Relaxed surfaces of BaGdO2 (R-3m)

Miller indices refer to the conventional cell with roughly a = 3.6 Å, c = 19.0 Å. A slab's termination, or an adsorbate's site, needn't be the most stable one. Unless it was free, the lattice is the bulk crystal's, which may come from another functional.

A (01-12) slab with N added as an adsorbate (8 Ba, 8 Gd, 1 N and 16 O atoms, net moment 2.2 μB), relaxed in RPBE with the first 22 atoms held:
33
Lattice="7.2786 0 0 3.6393 6.6954 0 0 0 27.7711" pbc="T T F"
Ba 3.639 6.386 5.986
Gd 7.279 4.348 6.926
Ba 3.639 2.081 7.45
O 5.661 3.57 8.235
O 8.897 3.57 8.235
O 7.279 6.112 8.342
O 3.639 6.301 8.464
Ba 7.279 1.949 9.602
Gd 5.431 5.383 9.663
Gd 9.126 5.383 9.663
O 3.639 4.542 11.094
O 7.279 4.499 11.055
O 1.765 0.445 11.316
O 5.514 0.445 11.316
Ba 1.883 2.968 12.636
Ba 5.396 2.968 12.635
Gd 7.279 6.33 12.579
Gd 3.639 6.302 12.692
O 5.514 5.491 13.955
O 9.044 5.491 13.955
O 3.639 1.394 14.177
O 7.279 1.436 14.216
Gd 5.464 0.505 15.68
Gd 1.798 0.658 15.773
Ba 7.219 4.084 15.854
O 3.665 6.407 16.843
O 7.248 6.424 16.804
O 5.559 2.333 16.878
O 1.553 2.448 17.178
Ba 3.898 4.01 17.965
Gd 7.067 2.052 18.529
N 6.367 3.986 19.062
Ba 7.102 6.167 19.393

A (01-12) slab with N added as an adsorbate (8 Ba, 8 Gd, 1 N and 16 O atoms, net moment 2.2 μB), relaxed in RPBE with the first 22 atoms held:
33
Lattice="7.2786 0 0 3.6393 6.6954 0 0 0 27.7711" pbc="T T F"
Ba 3.639 6.386 5.986
Gd 7.279 4.348 6.926
Ba 3.639 2.081 7.45
O 5.661 3.57 8.235
O 8.897 3.57 8.235
O 7.279 6.112 8.342
O 3.639 6.301 8.464
Ba 7.279 1.949 9.602
Gd 5.431 5.383 9.663
Gd 9.126 5.383 9.663
O 3.639 4.542 11.094
O 7.279 4.499 11.055
O 1.765 0.445 11.316
O 5.514 0.445 11.316
Ba 1.883 2.968 12.636
Ba 5.396 2.968 12.635
Gd 7.279 6.33 12.579
Gd 3.639 6.302 12.692
O 5.514 5.491 13.955
O 9.044 5.491 13.955
O 3.639 1.394 14.177
O 7.279 1.436 14.216
Gd 1.806 0.535 15.696
Gd 5.473 0.535 15.696
Ba 7.278 4.041 15.994
O 3.639 6.252 16.763
O 7.279 6.428 16.753
O 1.683 2.288 17.095
O 5.596 2.288 17.095
Ba 3.639 3.911 17.853
Gd 7.278 1.992 18.585
N 7.278 4.041 18.905
Ba 7.278 6.298 19.335

A (01-12) slab (8 Ba, 8 Gd and 16 O atoms, net moment 2.2 μB), relaxed in RPBE with the first 22 atoms held:
32
Lattice="7.2786 0 0 3.6393 6.6954 0 0 0 27.7711" pbc="T T F"
Ba 3.639 6.386 5.986
Gd 7.279 4.348 6.926
Ba 3.639 2.081 7.45
O 5.661 3.57 8.235
O 8.897 3.57 8.235
O 7.279 6.112 8.342
O 3.639 6.301 8.464
Ba 7.279 1.949 9.602
Gd 5.431 5.383 9.663
Gd 9.126 5.383 9.663
O 3.639 4.542 11.094
O 7.279 4.499 11.055
O 1.765 0.445 11.316
O 5.514 0.445 11.316
Ba 1.883 2.968 12.636
Ba 5.396 2.968 12.635
Gd 7.279 6.33 12.579
Gd 3.639 6.302 12.692
O 5.514 5.491 13.955
O 9.044 5.491 13.955
O 3.639 1.394 14.177
O 7.279 1.436 14.216
Gd 1.847 0.552 15.608
Gd 5.431 0.553 15.608
Ba 7.278 3.989 15.679
O 7.278 6.33 16.81
O 3.639 6.516 16.927
O 1.619 2.361 17.039
O 5.66 2.361 17.04
Ba 3.638 3.855 17.824
Gd 7.278 1.583 18.346
Ba 7.278 6.253 19.289

A (10-17) slab (12 Ba, 12 Gd and 24 O atoms), relaxed in r2SCAN:
48
Lattice="7.1617 0 0 -1.7904 9.5617 0 0 0 27.9631" pbc="T T F"
Ba 1.768 1.354 7.231
O 0.13 0.195 8.798
O 3.441 0.206 8.795
Gd 3.577 8.401 8.95
Gd 0 8.09 9.139
O 1.929 6.8 9.326
O 5.232 6.79 9.316
Ba 3.57 4.712 9.57
Ba -0.003 4.629 9.764
O 1.787 2.678 10.72
O 5.376 2.699 10.766
Gd 0.014 1.13 10.882
Gd 3.568 1.145 10.877
O 3.58 9.123 11.08
O 0.001 9.126 11.228
Ba 1.789 7.016 11.996
Ba 5.371 7.014 11.996
O -0.001 4.961 12.71
O 3.583 4.972 12.729
Gd 1.797 3.441 12.942
Gd 5.367 3.43 12.954
O 0.008 1.874 13.156
O 3.577 1.873 13.151
Ba 0.002 9.387 13.984
Ba 3.581 9.384 13.979
O 1.797 7.337 14.813
O 5.366 7.336 14.809
Gd 0.007 5.78 15.01
Gd 3.577 5.77 15.02
O 1.791 4.237 15.233
O 5.374 4.249 15.257
Ba 0.003 2.195 15.966
Ba 3.585 2.193 15.966
O 5.373 0.085 16.736
O 1.794 0.087 16.883
Gd 1.806 8.065 17.088
Gd 5.36 8.079 17.083
O -0.001 6.51 17.199
O 3.586 6.531 17.242
Ba 5.375 4.578 18.193
Ba 1.804 4.5 18.399
O 0.142 2.422 18.646
O 3.444 2.412 18.637
Gd 5.374 1.122 18.824
Gd 1.796 0.812 19.013
O 1.934 9.007 19.169
O 5.242 9.017 19.166
Ba 3.605 7.857 20.732

A (10-14) slab (4 Ba, 4 Gd and 8 O atoms), relaxed in r2SCAN:
16
Lattice="3.5808 0 0 0 7.4943 0 0 0 23.9816" pbc="T T F"
Ba 0 3.418 7.942
O 1.79 5.683 8.058
Gd 0 7.161 8.185
O 1.79 1.266 8.423
O 0 7.312 10.438
Gd 1.79 1.398 10.696
Ba 1.79 5.115 10.711
O 0 2.929 10.857
O 1.79 1.553 13.125
Gd 0 3.084 13.286
Ba 0 6.861 13.271
O 1.79 4.664 13.544
O 0 3.217 15.559
Gd 1.79 4.815 15.797
O 0 6.294 15.924
Ba 1.79 1.063 16.04
